Relaxed surfaces of Sc8As3Se4 (C2/m)

Miller indices refer to the conventional cell with roughly a = 10.8 Å, b = 10.9 Å, c = 7.7 Å, beta = 134.9°. A slab's termination, or an adsorbate's site, needn't be the most stable one. Unless it was free, the lattice is the bulk crystal's, which may come from another functional.

A (001) slab (6 As, 16 Sc and 8 Se atoms), relaxed in RPBE with the first 15 atoms held:
30
Lattice="7.7497 0 0 -0.0099 7.7497 0 0 0 23.1668" pbc="T T F"
As 0 0 10.228
Se 3.875 0 10.228
Sc 1.902 1.904 10.23
Sc 5.853 1.895 10.228
Se -0.005 3.875 10.228
Se 3.87 3.875 10.228
Sc 5.838 5.846 10.226
Sc 1.887 5.855 10.228
Sc 7.72 7.73 12.936
Se 1.94 1.942 12.972
As 5.815 1.942 12.972
Sc 3.899 3.904 13.007
Sc 7.742 3.888 12.972
As 1.935 5.817 12.972
Sc 3.878 7.747 12.972
As 5.801 1.939 7.24
As 1.932 5.803 7.24
Se 5.797 5.805 7.389
Sc 3.872 3.877 7.621
Sc 7.726 3.889 7.621
Sc 3.879 7.731 7.621
Sc 7.729 7.739 7.631
Sc 5.781 5.788 15.195
Sc 5.785 1.999 15.526
Sc 1.992 5.787 15.526
Sc 2.003 2.006 15.563
Se 0.003 0.003 15.894
Se 3.905 0.007 15.894
Se 0.002 3.905 15.894
As 3.908 3.913 15.894

A (001) slab with N added as an adsorbate (6 As, 1 N, 16 Sc and 8 Se atoms), relaxed in RPBE with the first 15 atoms held:
31
Lattice="7.7497 0 0 -0.0099 7.7497 0 0 0 23.1668" pbc="T T F"
Se 0.003 0.003 6.023
Se 3.905 0.007 6.023
Se 0.002 3.905 6.023
As 3.908 3.913 6.022
Sc 2.003 2.006 6.353
Sc 5.785 1.999 6.391
Sc 1.992 5.787 6.391
Sc 5.781 5.788 6.722
Se 1.94 1.942 8.945
As 5.815 1.942 8.945
Sc 3.899 3.904 8.91
Sc 7.742 3.888 8.945
As 1.935 5.817 8.945
Sc 3.878 7.747 8.945
Sc 7.72 7.73 8.98
Se 3.89 3.894 11.597
Sc 5.847 1.887 11.71
Se 7.737 3.866 11.665
Sc 1.88 5.849 11.71
Sc 5.835 5.843 11.734
Se 3.856 7.742 11.665
As 7.725 7.735 11.662
Sc 1.913 1.915 11.85
N 2.151 2.152 14.058
Sc 3.697 3.7 14.206
Sc 3.474 0.427 14.251
Sc 0.425 3.472 14.251
Sc 7.522 7.531 14.261
Se 5.689 5.698 14.463
As 5.813 1.907 14.635
As 1.899 5.815 14.635

A (001) slab with N added as an adsorbate (6 As, 1 N, 16 Sc and 8 Se atoms), relaxed in RPBE with the first 15 atoms held:
31
Lattice="7.7497 0 0 -0.0099 7.7497 0 0 0 23.1668" pbc="T T F"
Se 0.003 0.003 6.023
Se 3.905 0.007 6.023
Se 0.002 3.905 6.023
As 3.908 3.913 6.022
Sc 2.003 2.006 6.353
Sc 5.785 1.999 6.391
Sc 1.992 5.787 6.391
Sc 5.781 5.788 6.722
Se 1.94 1.942 8.945
As 5.815 1.942 8.945
Sc 3.899 3.904 8.91
Sc 7.742 3.888 8.945
As 1.935 5.817 8.945
Sc 3.878 7.747 8.945
Sc 7.72 7.73 8.98
Se 3.88 3.88 11.64
Se 7.725 3.882 11.65
Se 3.859 7.742 11.641
Sc 5.839 1.885 11.712
Sc 1.89 5.858 11.712
Sc 5.833 5.87 11.746
As 7.735 7.742 11.65
Sc 1.896 1.9 11.949
N 1.931 2.264 14.039
Sc 7.713 7.732 14.247
Sc 0.297 3.576 14.257
Sc 3.554 3.578 14.253
Sc 3.885 7.723 14.251
Se 5.792 5.778 14.483
As 5.795 1.915 14.657
As 1.928 5.807 14.658

A (001) slab (6 As, 16 Sc and 8 Se atoms), relaxed in RPBE with the first 15 atoms held:
30
Lattice="7.7497 0 0 -0.0099 7.7497 0 0 0 23.1668" pbc="T T F"
Se 0.003 0.003 6.023
Se 3.905 0.007 6.023
Se 0.002 3.905 6.023
As 3.908 3.913 6.022
Sc 2.003 2.006 6.353
Sc 5.785 1.999 6.391
Sc 1.992 5.787 6.391
Sc 5.781 5.788 6.722
Se 1.94 1.942 8.945
As 5.815 1.942 8.945
Sc 3.899 3.904 8.91
Sc 7.742 3.888 8.945
As 1.935 5.817 8.945
Sc 3.878 7.747 8.945
Sc 7.72 7.73 8.98
Se 3.88 3.886 11.613
Se 7.733 3.881 11.624
Se 3.871 7.738 11.624
As 7.736 7.746 11.638
Sc 5.842 1.896 11.718
Sc 1.888 5.845 11.718
Sc 5.842 5.85 11.668
Sc 1.903 1.906 11.76
Sc 3.866 3.873 14.23
Sc 7.721 3.888 14.242
Sc 3.877 7.727 14.241
Sc 7.729 7.74 14.245
Se 5.795 5.804 14.496
As 5.794 1.939 14.651
As 1.93 5.798 14.651

A (001) slab with H added as an adsorbate (6 As, 1 H, 16 Sc and 8 Se atoms), relaxed in RPBE with the first 15 atoms held:
31
Lattice="7.7497 0 0 -0.0099 7.7497 0 0 0 23.1668" pbc="T T F"
Se 0.003 0.003 6.023
Se 3.905 0.007 6.023
Se 0.002 3.905 6.023
As 3.908 3.913 6.022
Sc 2.003 2.006 6.353
Sc 5.785 1.999 6.391
Sc 1.992 5.787 6.391
Sc 5.781 5.788 6.722
Se 1.94 1.942 8.945
As 5.815 1.942 8.945
Sc 3.899 3.904 8.91
Sc 7.742 3.888 8.945
As 1.935 5.817 8.945
Sc 3.878 7.747 8.945
Sc 7.72 7.73 8.98
As 0.008 0.005 11.645
Se 3.891 3.892 11.596
Se 7.718 3.889 11.602
Se 3.855 7.748 11.631
Sc 5.841 1.882 11.73
Sc 1.885 5.849 11.716
Sc 5.839 5.859 11.701
Sc 1.897 1.957 11.867
H 1.916 2.628 13.887
Sc 0.061 3.83 14.201
Sc 3.775 3.82 14.198
Sc 3.978 7.615 14.244
Sc 7.623 7.63 14.246
Se 5.795 5.693 14.527
As 5.789 1.905 14.66
As 1.928 5.829 14.669

A (001) slab with OH added as an adsorbate (6 As, 1 H, 1 O, 16 Sc and 8 Se atoms), relaxed in RPBE with the first 15 atoms held:
32
Lattice="7.7497 0 0 -0.0099 7.7497 0 0 0 23.1668" pbc="T T F"
Se 0.003 0.003 6.023
Se 3.905 0.007 6.023
Se 0.002 3.905 6.023
As 3.908 3.913 6.022
Sc 2.003 2.006 6.353
Sc 5.785 1.999 6.391
Sc 1.992 5.787 6.391
Sc 5.781 5.788 6.722
Se 1.94 1.942 8.945
As 5.815 1.942 8.945
Sc 3.899 3.904 8.91
Sc 7.742 3.888 8.945
As 1.935 5.817 8.945
Sc 3.878 7.747 8.945
Sc 7.72 7.73 8.98
Se 3.868 0 11.631
Se 3.875 3.879 11.608
Se 7.729 3.884 11.614
As 7.738 7.746 11.64
Sc 5.846 1.884 11.731
Sc 1.887 5.861 11.722
Sc 1.881 1.919 11.766
Sc 5.832 5.847 11.768
O 1.941 2.488 14.161
Sc 0.119 3.853 14.209
Sc 3.746 3.861 14.208
Sc 4.103 7.536 14.223
Sc 7.525 7.562 14.224
Se 5.815 5.596 14.644
As 5.798 1.902 14.654
As 1.939 5.907 14.667
H 1.957 1.744 14.793
